Relaxed point defects in SiC (P63mc)

Each is one defect in a periodic cell, named by the atoms that it adds and removes. Nearby atoms may have rearranged, and its site needn't be the most stable one. Unless it was free, the lattice is the bulk crystal's, which may come from another functional.

Sc in place of one Si atom (C48ScSi47, atomic moments summing to 0.7 μB), relaxed in r2SCAN:
96
Lattice="0 0 10.076 9.2332 5.3308 0 0 10.6615 0" pbc="T T T"
Si 4.623 2.67 0.003
Si 0.007 5.322 0.001
Si 3.086 5.327 0.012
Si 6.108 5.343 0.01
Si 1.574 7.955 0.009
Si 4.613 8.008 0.001
Si 7.674 8.048 0.008
Si 6.155 10.671 0.011
Si 7.68 13.28 0.01
C 1.541 2.668 1.892
C 4.62 2.668 1.888
C 0.003 5.332 1.887
C 3.08 5.332 1.893
C 6.155 5.332 1.896
C 1.545 7.998 1.894
C 4.619 8 1.887
C 7.698 8.002 1.894
C 3.08 10.663 1.891
C 6.157 10.664 1.892
C 7.695 13.327 1.895
C 9.231 5.33 2.031
Si 0.004 1.769 2.541
Si 3.077 1.778 2.52
Si 1.54 4.442 2.52
Si 4.615 4.442 2.523
Si 7.702 4.448 2.547
Si 0.003 7.108 2.52
Si 3.082 7.109 2.522
Si 6.156 7.112 2.52
Si 1.533 9.782 2.542
Si 4.616 9.776 2.52
Si 7.696 9.778 2.522
Si 6.153 12.439 2.523
C 0.001 1.791 4.443
C 3.076 1.777 4.415
C 1.539 4.449 4.411
C 4.613 4.44 4.412
C 7.682 4.437 4.445
C 0.001 7.112 4.414
C 3.086 7.106 4.411
C 6.159 7.109 4.414
C 1.55 9.768 4.444
C 4.622 9.771 4.41
C 7.696 9.783 4.411
C 6.15 12.438 4.412
Si 1.541 2.676 5.039
Si 4.613 2.664 5.039
Si 0.002 5.336 5.037
Si 3.078 5.332 5.034
Si 6.146 5.328 5.036
Si 1.549 7.994 5.035
Si 4.621 7.997 5.037
Si 7.696 8.008 5.034
Si 3.087 10.66 5.039
Si 6.155 10.663 5.033
Si 7.686 13.322 5.036
Si 0 0.001 5.056
C 1.544 2.682 6.916
C 4.615 2.666 6.928
C 0.001 5.333 6.925
C 3.078 5.33 6.918
C 6.134 5.327 6.915
C 1.557 7.983 6.913
C 4.618 7.998 6.926
C 7.691 8.021 6.912
C 3.093 10.659 6.916
C 6.153 10.664 6.918
C 7.679 13.312 6.915
C -0.001 0.001 6.989
Si 7.643 6.251 7.533
Si 0 8.827 7.531
Si 1.586 0.917 7.56
Si 0.004 3.555 7.554
Si 3.081 3.559 7.561
Si 6.153 3.553 7.552
Si 1.544 6.212 7.556
Si 4.605 6.224 7.556
Si 3.081 8.89 7.555
Si 6.15 8.895 7.557
Si 7.691 11.539 7.556
Si 4.622 11.552 7.561
C 1.713 0.989 9.388
C 1.556 6.187 9.448
C 4.58 6.234 9.45
C 7.451 6.377 9.365
C 0.015 8.594 9.365
C 6.135 8.918 9.449
C 7.689 11.512 9.45
C 0.006 3.55 9.45
C 3.101 3.579 9.454
C 6.168 3.562 9.45
C 3.078 8.893 9.451
C 4.649 11.559 9.454
Sc 9.188 5.305 9.96
Si 1.57 2.677 10.074
Si 3.103 10.684 10.074
